Relaxed point defects in SeOF2 (Pca21)

Each is one defect in a periodic cell, named by the atoms that it adds and removes. Nearby atoms may have rearranged, and its site needn't be the most stable one. Unless it was free, the lattice is the bulk crystal's, which may come from another functional.

Br in place of one Se atom (BrF32O16Se15, charge -1), loosely relaxed in r2SCAN+rVV10:
64
Lattice="-10.9753 0 0 -5.4877 7.3878 6.0621 -5.4877 7.3878 -6.0621" pbc="T T T"
O -12.349 6.874 -5.254
O -9.59 8.05 -5.311
O -6.83 6.926 -5.227
O -15.049 8.027 -5.173
F -6.368 4.477 -3.501
F -14.802 10.256 -3.463
F -11.798 4.607 -3.413
F -17.77 9.327 -3.429
Se -13.992 8.758 -3.087
F -9.138 10.201 -3.113
Se -5.68 6.011 -3.042
Se -11.124 6.156 -2.929
Se -8.462 8.627 -2.814
O -15.134 7.989 -2.213
O -6.875 6.597 -2.113
O -12.415 6.745 -2.129
O -9.88 8.043 -1.943
F -4.709 5.229 -1.794
F -13.129 9.542 -1.755
F -10.265 12.724 -1.651
F -10.283 5.335 -1.613
F -7.779 9.12 -1.268
F -10.007 2.871 -0.524
F -4.507 2.964 -0.374
F -15.511 10.309 -0.416
F -12.764 4.383 -0.311
F -10.044 10.269 -0.334
F -18.224 11.946 -0.319
F -12.707 12.004 -0.3
F -7.281 4.439 -0.242
Se -5.282 1.431 -0.05
Se -16.233 8.762 -0.069
Se -13.532 5.919 0.008
Se -10.738 8.694 -0.048
Se -19 13.485 -0.016
Se -13.483 13.537 -0.008
Br -10.854 1.441 0.15
Se -8.016 6 0.056
O -15.023 8.019 0.723
O -9.544 7.949 0.808
O -12.375 6.66 0.868
O -6.808 6.739 0.857
F -6.142 2.134 1.322
F -14.471 5.209 1.332
F -17.087 9.462 1.311
F -19.886 12.772 1.342
F -8.885 5.31 1.433
F -11.537 9.391 1.441
F -14.352 12.833 1.352
F -14.642 10.283 2.579
F -9.108 10.331 2.603
F -11.846 4.5 2.716
F -6.423 4.466 2.762
Se -13.858 8.75 2.906
Se -11.125 6.051 3.019
Se -8.409 8.777 2.95
Se -5.667 6.017 3.05
O -15.025 7.939 3.674
O -9.596 8.076 3.813
O -12.301 6.781 3.869
O -6.857 6.775 3.86
F -13.029 9.467 4.303
F -7.491 9.481 4.291
F -10.184 5.365 4.353

Br in place of one Se atom (BrF32O16Se15, charge -3), loosely relaxed in r2SCAN+rVV10:
64
Lattice="-10.9753 0 0 -5.4877 7.3878 6.0621 -5.4877 7.3878 -6.0621" pbc="T T T"
O -9.651 7.97 -5.405
O -6.938 6.759 -5.17
O -12.478 7.131 -5.145
O -14.977 7.955 -4.485
F -14.458 5.498 -4.36
F -11.814 4.735 -3.786
F -6.406 4.492 -3.567
F -17.655 9.203 -3.435
F -8.965 10.243 -3.278
Se -11.229 6.296 -3.235
Se -5.792 6.05 -3.036
Se -8.415 8.633 -2.889
Se -14.054 8.693 -2.782
F -14.908 10.223 -2.803
O -12.454 6.698 -2.226
F -10.193 5.469 -2.102
O -7.022 6.523 -2.08
O -9.905 8.179 -2.09
O -15.174 7.831 -1.909
F -4.825 5.193 -1.815
F -15.845 12.762 -1.632
F -10.252 12.778 -1.608
F -7.783 9.137 -1.322
F -13.221 9.274 -1.204
F -9.348 3.93 -0.578
F -4.435 2.865 -0.53
F -12.81 4.342 -0.5
F -12.791 11.903 -0.382
F -18.766 12.487 -0.357
F -15.622 10.168 -0.267
F -10.089 10.198 -0.338
Se -5.328 1.422 -0.092
Se -13.565 5.867 -0.11
Se -10.768 8.595 -0.138
F -6.895 4.338 -0.021
Se -16.327 8.594 -0.015
Se -13.544 13.45 -0.038
Se -7.97 5.707 0.138
Se -19.442 13.99 0.391
Br -9.424 2.204 0.459
O -9.572 7.818 0.681
O -12.399 6.557 0.776
O -15.165 7.844 0.848
O -6.861 6.669 0.877
F -14.504 5.097 1.184
F -14.563 12.685 1.199
F -5.978 2.234 1.321
F -11.562 9.244 1.385
F -17.209 9.314 1.373
F -8.711 5.148 1.647
F -9.138 10.2 2.431
F -14.733 10.235 2.465
F -6.312 4.442 2.797
F -12.028 4.512 2.796
Se -13.895 8.729 2.801
Se -8.431 8.656 2.849
Se -11.19 6.026 3.001
Se -5.617 6.034 3.055
O -12.31 6.924 3.727
O -14.996 7.966 3.707
O -9.619 7.993 3.746
O -6.844 6.769 3.821
F -7.512 9.436 4.122
F -12.943 9.567 4.051

Br in place of one Se atom (BrF32O16Se15, charge -2, atomic moments summing to 0.8 μB), loosely relaxed in r2SCAN+rVV10:
64
Lattice="-10.9753 0 0 -5.4877 7.3878 6.0621 -5.4877 7.3878 -6.0621" pbc="T T T"
O -9.6 8.068 -5.328
O -12.245 6.812 -5.194
O -6.872 6.739 -5.127
O -14.706 8.003 -4.723
F -17.737 9.33 -3.595
F -11.683 4.563 -3.46
F -6.37 4.49 -3.449
F -9.108 10.248 -3.226
F -14.492 10.296 -3.242
Se -5.7 6.058 -3.06
Se -11.07 6.136 -2.997
Se -13.824 8.714 -2.918
Se -8.43 8.674 -2.903
O -12.336 6.639 -2.105
O -6.897 6.656 -2.135
O -15.079 7.997 -2.123
O -9.835 8.114 -2.006
F -4.747 5.297 -1.771
F -10.087 5.39 -1.744
F -10.283 12.743 -1.609
F -7.719 9.226 -1.388
F -13.09 9.407 -1.378
F -10.605 3.069 -1.049
F -4.561 2.933 -0.47
F -15.554 10.309 -0.442
F -18.494 12.093 -0.366
F -12.863 4.364 -0.311
F -7.288 4.423 -0.3
F -10.057 10.26 -0.343
F -12.806 11.89 -0.315
Se -5.306 1.397 -0.09
Se -16.207 8.729 -0.118
Se -10.711 8.663 -0.086
Se -13.548 5.934 -0.016
Se -8.011 5.989 0.026
Se -13.512 13.451 0.03
Se -19.112 13.651 0.191
Br -10.255 1.797 0.3
O -15.005 8.024 0.724
O -6.797 6.691 0.844
O -9.496 7.937 0.758
O -12.368 6.625 0.858
F -6.178 2.149 1.251
F -14.53 5.264 1.301
F -17.112 9.411 1.25
F -14.512 12.718 1.302
F -8.899 5.276 1.385
F -11.526 9.329 1.411
F -19.834 12.777 1.55
F -14.647 10.267 2.505
F -9.11 10.295 2.577
F -6.387 4.422 2.784
F -11.939 4.511 2.793
Se -13.897 8.731 2.881
Se -11.184 6.06 3.038
Se -8.42 8.738 2.954
Se -5.675 6.001 3.069
O -15.088 7.923 3.609
O -6.897 6.736 3.842
O -12.345 6.849 3.846
O -9.648 8.039 3.768
F -7.569 9.426 4.31
F -13.14 9.464 4.324
F -10.268 5.401 4.406

Br in place of one Se atom (BrF32O16Se15, atomic moments summing to 0.9 μB), loosely relaxed in r2SCAN+rVV10:
64
Lattice="-10.9753 0 0 -5.4877 7.3878 6.0621 -5.4877 7.3878 -6.0621" pbc="T T T"
O -12.346 6.792 -5.252
O -6.776 6.805 -5.312
O -9.573 8.004 -5.274
O -15.204 8.012 -5.241
F -17.498 9.385 -4.126
F -11.904 4.511 -3.378
F -14.697 10.286 -3.369
F -6.408 4.441 -3.347
F -9.169 10.259 -3.321
Se -11.17 6.047 -3.004
Se -5.677 5.981 -2.992
Se -8.484 8.699 -2.962
Se -13.919 8.771 -3.011
O -6.868 6.692 -2.151
O -12.383 6.758 -2.187
O -15.078 8.015 -2.16
O -9.72 8.039 -2.089
F -10.299 5.316 -1.658
F -4.755 5.273 -1.672
F -13.005 9.503 -1.705
F -10.274 12.68 -1.679
F -7.651 2.053 -1.596
F -2.001 2.063 -1.65
F -7.591 9.389 -1.613
F -10.271 2.877 -0.392
F -12.736 11.901 -0.375
F -4.492 2.933 -0.311
F -12.758 4.457 -0.287
F -7.275 4.458 -0.282
F -15.496 10.33 -0.348
F -9.994 10.324 -0.309
F -18.186 11.866 -0.343
Se -18.963 13.395 -0.055
Se -13.477 13.44 -0.061
Se -5.262 1.397 -0.016
Se -13.5 5.998 0.04
Se -8.01 6.008 0.035
Se -16.236 8.79 -0.005
Se -10.717 8.777 0.026
Br -11 1.327 0.095
O -9.513 8.045 0.848
O -15.036 8.058 0.813
O -12.316 6.74 0.871
O -6.818 6.743 0.862
F -17.123 9.49 1.348
F -19.896 12.71 1.282
F -14.301 12.76 1.334
F -6.142 2.074 1.354
F -14.408 5.306 1.385
F -8.911 5.312 1.384
F -11.579 9.468 1.41
F -11.892 4.499 2.728
F -6.454 4.456 2.74
F -14.717 10.315 2.734
F -9.096 10.352 2.728
Se -11.147 6.032 3.037
Se -5.685 5.991 3.04
Se -13.938 8.779 3.032
Se -8.391 8.79 3.031
O -15.123 7.955 3.763
O -9.59 8.06 3.849
O -6.864 6.747 3.879
O -12.314 6.773 3.895
F -10.217 5.332 4.369

One interstitial H atom (F32HO16Se16, charge +1), loosely relaxed in r2SCAN+rVV10:
65
Lattice="-10.9753 0 0 -5.4877 7.3878 6.0621 -5.4877 7.3878 -6.0621" pbc="T T T"
O -12.309 6.703 -5.165
O -6.841 6.775 -5.164
O -15.033 8.015 -5.187
O -9.613 8.05 -5.199
F -9.263 10.331 -3.37
F -11.895 4.405 -3.257
F -6.473 4.491 -3.31
F -14.675 10.31 -3.281
Se -8.48 8.808 -3.079
Se -11.164 5.958 -2.966
Se -5.677 6.005 -3.027
Se -13.946 8.751 -2.965
O -6.836 6.771 -2.151
O -15.157 7.983 -2.202
O -9.62 8.032 -2.219
O -12.34 6.696 -2.117
F -7.542 2.122 -1.717
F -4.765 5.308 -1.695
F -7.564 9.504 -1.726
F -15.856 12.553 -1.667
F -2.132 1.99 -1.574
F -10.225 5.297 -1.619
F -13.102 9.408 -1.564
F -10.242 12.657 -1.562
H -15.84 11.249 -1.019
F -4.602 2.907 -0.358
F -7.162 4.646 -0.402
F -15.541 10.507 -0.442
F -12.754 4.4 -0.299
F -10.008 10.308 -0.325
F -18.259 11.824 -0.277
F -9.939 2.928 -0.248
Se -7.968 6.149 -0.154
F -12.733 11.865 -0.234
Se -5.323 1.367 0.014
Se -13.469 5.948 0.009
Se -16.543 8.493 0.004
Se -10.722 8.757 -0.008
Se -10.72 1.401 0.06
Se -19.001 13.365 0.085
Se -13.498 13.399 0.066
O -6.715 6.943 0.665
O -15.233 8.003 0.797
O -9.496 8.017 0.774
O -12.298 6.67 0.895
F -17.327 9.441 1.242
F -6.241 2.091 1.329
F -14.429 5.28 1.322
F -8.658 5.512 1.319
F -11.602 2.091 1.417
F -11.588 9.394 1.386
F -19.885 12.657 1.43
F -14.402 12.71 1.413
F -12.04 4.428 2.682
F -14.779 10.309 2.738
F -6.396 4.399 2.814
F -9.215 10.258 2.782
Se -11.266 5.957 2.961
Se -13.969 8.803 3.041
Se -5.646 5.932 3.147
Se -8.476 8.718 3.1
O -12.387 6.73 3.819
O -6.847 6.699 3.922
O -9.675 7.936 3.869
O -15.102 8.018 3.899

One interstitial H atom (F32HO16Se16, charge -1), loosely relaxed in r2SCAN+rVV10:
65
Lattice="-10.9753 0 0 -5.4877 7.3878 6.0621 -5.4877 7.3878 -6.0621" pbc="T T T"
O -9.336 8.147 -5.267
O -6.644 6.778 -5.223
O -15.053 8.189 -5.216
O -12.443 6.774 -5.139
F -11.961 4.543 -3.401
F -9.224 10.416 -3.351
F -6.409 4.539 -3.337
F -14.7 10.417 -3.342
Se -11.233 6.106 -3.16
Se -13.921 8.869 -3.064
Se -5.687 6.093 -3.014
Se -8.422 8.903 -3.038
O -12.371 6.869 -2.281
O -6.896 6.843 -2.215
O -15.091 8.119 -2.224
O -9.6 8.115 -2.249
F -10.293 5.428 -1.814
F -10.34 12.604 -1.765
F -13.013 9.563 -1.716
F -7.553 9.598 -1.653
F -4.844 5.405 -1.617
F -15.78 13.296 -0.751
F -4.632 2.862 -0.498
F -10.038 2.974 -0.474
F -12.72 4.527 -0.429
F -7.355 4.514 -0.42
F -15.495 10.34 -0.323
F -10.097 10.33 -0.333
F -12.805 11.906 -0.271
Se -5.15 1.252 -0.062
Se -13.477 6.068 -0.099
Se -8.08 6.061 -0.056
Se -10.761 1.443 -0.046
Se -16.241 8.789 0
Se -10.809 8.766 -0.004
F -18.455 11.749 -0.011
Se -19.107 13.381 0.093
Se -13.423 13.509 0.068
O -12.327 6.833 0.741
O -6.876 6.772 0.781
O -15.053 8.027 0.792
O -9.586 8.052 0.79
F -11.703 2.194 1.232
F -14.453 5.366 1.202
F -6.062 1.949 1.292
F -8.972 5.346 1.277
F -17.103 9.482 1.375
F -11.686 9.461 1.361
F -14.25 12.883 1.492
F -19.987 12.806 1.59
F -12.279 4.502 2.397
F -6.521 4.449 2.606
F -14.335 10.085 2.635
F -9.12 10.348 2.63
H -10.622 6.014 2.947
Se -5.715 5.96 2.958
Se -8.406 8.796 2.974
Se -13.784 8.487 3.074
O -6.871 6.737 3.79
O -15.099 7.931 3.85
O -9.57 8.084 3.843
Se -11.41 5.143 3.861
O -12.644 6.282 4.246
F -7.436 9.516 4.273
F -12.908 9.19 4.438

One interstitial H atom (F32HO16Se16, atomic moments summing to 0.7 μB), loosely relaxed in r2SCAN+rVV10:
65
Lattice="-10.9753 0 0 -5.4877 7.3878 6.0621 -5.4877 7.3878 -6.0621" pbc="T T T"
O -12.329 6.741 -5.259
O -9.558 7.973 -5.25
O -6.748 6.79 -5.16
O -15.047 8.049 -5.239
F -8.696 5.388 -4.383
F -11.971 4.447 -3.395
F -9.108 10.255 -3.375
F -14.749 10.277 -3.27
F -6.381 4.364 -3.235
Se -11.211 5.975 -3.053
Se -8.408 8.697 -3.023
Se -13.947 8.751 -3.012
Se -5.671 5.928 -2.935
O -12.393 6.731 -2.229
O -15.114 7.944 -2.219
O -9.615 7.995 -2.19
O -6.874 6.665 -2.128
F -7.632 2.085 -1.704
F -2.042 2.069 -1.689
F -10.342 5.272 -1.692
F -7.496 9.406 -1.688
F -4.787 5.265 -1.555
F -13.091 9.427 -1.625
F -10.265 12.675 -1.639
H -15.61 11.693 -0.931
F -10.065 2.911 -0.361
F -18.28 11.894 -0.421
F -4.485 2.9 -0.281
F -12.809 4.452 -0.318
F -9.964 10.269 -0.326
F -15.197 11.168 -0.251
F -7.397 4.304 -0.216
Se -16.27 8.614 -0.051
Se -10.78 1.367 0.007
Se -5.249 1.363 0.01
Se -13.558 5.989 -0.001
Se -10.749 8.75 -0.019
F -12.53 11.817 -0.014
Se -19.027 13.426 -0.027
Se -8.131 5.853 0.087
Se -13.407 13.302 0.186
O -12.35 6.712 0.84
O -14.998 7.954 0.783
O -9.591 7.969 0.812
O -7.021 6.539 1.043
F -9.205 5.141 1.295
F -14.454 5.293 1.34
F -17.184 9.273 1.329
F -11.633 9.431 1.346
F -19.909 12.691 1.303
F -6.126 2.033 1.387
F -11.657 2.084 1.36
F -11.904 4.541 2.609
F -9.091 10.328 2.628
F -14.783 10.328 2.687
F -6.508 4.354 2.893
Se -11.291 6.154 2.865
Se -14.021 8.795 3.003
Se -8.433 8.763 3.029
Se -5.775 5.923 3.108
O -12.487 6.807 3.745
O -15.201 8.035 3.826
O -9.678 8.101 3.838
O -6.922 6.668 3.984
F -10.317 5.5 4.271

As in place of one Se atom (AsF32O16Se15, charge -1), loosely relaxed in r2SCAN+rVV10:
64
Lattice="-10.9753 0 0 -5.4877 7.3878 6.0621 -5.4877 7.3878 -6.0621" pbc="T T T"
O -9.564 8.014 -5.27
O -6.859 6.675 -5.185
O -12.314 6.798 -5.169
O -14.855 8.13 -4.958
F -17.075 9.379 -4.309
F -11.893 4.393 -3.425
F -9.138 10.276 -3.389
F -6.421 4.465 -3.349
F -14.591 10.3 -3.264
Se -11.159 5.93 -3.053
Se -13.963 8.688 -3.062
Se -5.718 6.034 -3.015
Se -8.419 8.728 -3.026
O -12.331 6.614 -2.163
O -6.93 6.708 -2.16
O -15.179 7.968 -2.213
O -9.64 8.008 -2.222
F -10.206 5.2 -1.758
F -7.576 2.115 -1.705
F -4.805 5.314 -1.68
F -7.562 9.438 -1.658
F -13.11 9.298 -1.553
F -15.82 12.733 -1.643
F -10.282 12.763 -1.612
F -4.499 2.904 -0.38
F -15.516 10.294 -0.401
F -10.053 10.276 -0.419
F -12.783 11.821 -0.367
F -12.781 4.426 -0.283
F -18.506 12.051 -0.346
F -7.261 4.41 -0.236
Se -16.218 8.735 -0.08
Se -10.792 8.737 -0.063
Se -5.269 1.38 -0.014
Se -13.512 5.988 -0.011
Se -13.511 13.366 -0.005
F -9.935 3.148 0.145
Se -8.01 5.954 0.06
Se -19.132 13.626 0.134
As -10.674 1.556 0.274
O -12.328 6.731 0.82
O -6.802 6.73 0.818
O -15.028 8.016 0.767
O -9.603 8.016 0.786
F -6.113 2.114 1.342
F -14.432 5.323 1.344
F -17.123 9.427 1.279
F -11.679 9.468 1.276
F -14.468 12.634 1.295
F -8.85 5.342 1.481
F -19.935 12.824 1.49
F -9.19 10.309 2.621
F -6.361 4.471 2.748
F -14.702 10.308 2.653
F -12.022 4.498 2.783
Se -13.921 8.78 2.987
Se -8.439 8.774 2.982
Se -11.222 6.022 3.051
Se -5.666 6.042 3.07
O -6.897 6.758 3.849
O -15.093 8.01 3.792
O -9.626 8.047 3.824
O -12.369 6.838 3.855
F -7.539 9.497 4.298

As in place of one Se atom (AsF32O16Se15, charge +1), loosely relaxed in r2SCAN+rVV10:
64
Lattice="-10.9753 0 0 -5.4877 7.3878 6.0621 -5.4877 7.3878 -6.0621" pbc="T T T"
O -14.524 8.161 -5.339
O -9.552 8.005 -5.177
O -12.215 6.579 -5.124
F -7.517 6.307 -4.723
F -14.743 10.28 -3.335
F -9.224 10.317 -3.324
F -11.926 4.409 -3.208
F -6.487 4.363 -3.038
Se -8.48 8.789 -2.971
Se -11.176 5.957 -2.942
Se -13.969 8.767 -2.94
Se -5.753 5.923 -2.804
O -15.181 8.012 -2.16
O -12.355 6.726 -2.126
O -9.672 8.052 -2.145
O -6.929 6.718 -2.016
F -7.594 2.082 -1.65
F -10.284 5.286 -1.561
F -13.157 9.513 -1.553
F -7.601 9.484 -1.611
F -15.843 12.816 -1.516
F -4.832 5.315 -1.444
F -10.435 2.731 -0.81
F -12.623 12.203 -0.512
F -7.557 4.503 -0.372
Se -12.889 13.887 -0.434
F -12.747 4.448 -0.257
F -10.24 10.42 -0.254
O -11.234 14.335 -0.308
F -4.664 2.902 -0.189
As -10.381 1.168 -0.134
F -15.478 10.348 -0.109
F -18.346 11.694 -0.081
Se -8.203 6.075 -0.006
Se -5.318 1.316 0.135
Se -13.484 5.988 0.053
Se -16.284 8.829 0.127
Se -10.896 8.838 0.061
Se -18.973 13.3 0.17
O -12.321 6.746 0.902
O -6.968 6.728 0.857
O -9.667 8.18 0.9
F -11.591 1.644 1.01
O -15.174 8.015 1.004
F -9.122 5.371 1.32
F -14.398 5.294 1.401
F -11.853 9.489 1.407
F -6.189 1.925 1.54
F -17.233 9.484 1.454
F -19.914 12.773 1.567
F -6.588 4.345 2.229
Se -5.846 5.833 2.659
F -14.725 10.236 2.769
F -11.97 4.445 2.895
F -9.132 10.436 3.001
Se -8.545 8.803 3.051
Se -11.264 6.016 3.156
Se -14.005 8.715 3.153
O -7.1 6.489 3.562
O -9.753 8.063 3.839
F -4.961 5.05 3.941
O -12.488 6.765 3.936
O -15.222 8.02 4.093
F -7.502 9.13 4.482

As in place of one Se atom (AsF32O16Se15, atomic moments summing to 0.8 μB), loosely relaxed in r2SCAN+rVV10:
64
Lattice="-10.9753 0 0 -5.4877 7.3878 6.0621 -5.4877 7.3878 -6.0621" pbc="T T T"
O -6.719 6.754 -5.318
O -12.273 6.709 -5.2
O -14.902 8.013 -5.154
O -9.546 8.047 -5.2
F -14.699 10.278 -3.423
F -11.889 4.439 -3.307
F -6.398 4.459 -3.346
F -9.173 10.339 -3.315
Se -13.967 8.737 -3.062
Se -11.176 5.997 -2.999
Se -5.675 6.01 -3.007
Se -8.443 8.79 -2.995
O -12.384 6.729 -2.193
O -6.886 6.736 -2.201
O -15.157 8.029 -2.202
O -9.636 8.055 -2.172
F -13.073 9.464 -1.716
F -10.299 12.69 -1.691
F -1.979 2.008 -1.612
F -7.586 2.082 -1.623
F -10.286 5.339 -1.625
F -4.791 5.318 -1.647
F -7.543 9.467 -1.637
F -15.815 12.729 -1.641
F -10.077 2.922 -0.42
F -4.546 2.937 -0.281
F -12.799 4.47 -0.319
F -7.299 4.472 -0.313
F -15.505 10.337 -0.302
F -10.054 10.346 -0.264
F -18.284 11.852 -0.306
F -12.772 11.852 -0.349
Se -5.262 1.381 0.042
Se -13.513 6.021 0.014
Se -8.029 6.02 0.014
Se -16.249 8.796 0.021
Se -10.78 8.791 0.04
Se -13.456 13.416 -0.009
As -10.658 1.372 0.064
Se -19 13.398 0.071
O -12.316 6.744 0.844
O -6.834 6.75 0.843
O -15.072 8.066 0.875
O -9.583 8.059 0.861
F -11.698 2.028 1.301
F -6.165 2.053 1.399
F -14.414 5.333 1.367
F -8.931 5.326 1.36
F -17.17 9.492 1.353
F -11.69 9.453 1.402
F -19.856 12.68 1.434
F -14.282 12.76 1.404
F -6.416 4.438 2.667
F -11.948 4.474 2.735
F -14.703 10.332 2.767
F -9.114 10.337 2.813
Se -5.707 5.986 3.019
Se -11.216 6.022 3.059
Se -13.984 8.785 3.102
Se -8.408 8.77 3.088
O -6.922 6.695 3.839
O -12.414 6.766 3.871
O -9.608 8.043 3.907
O -15.187 8.063 3.948
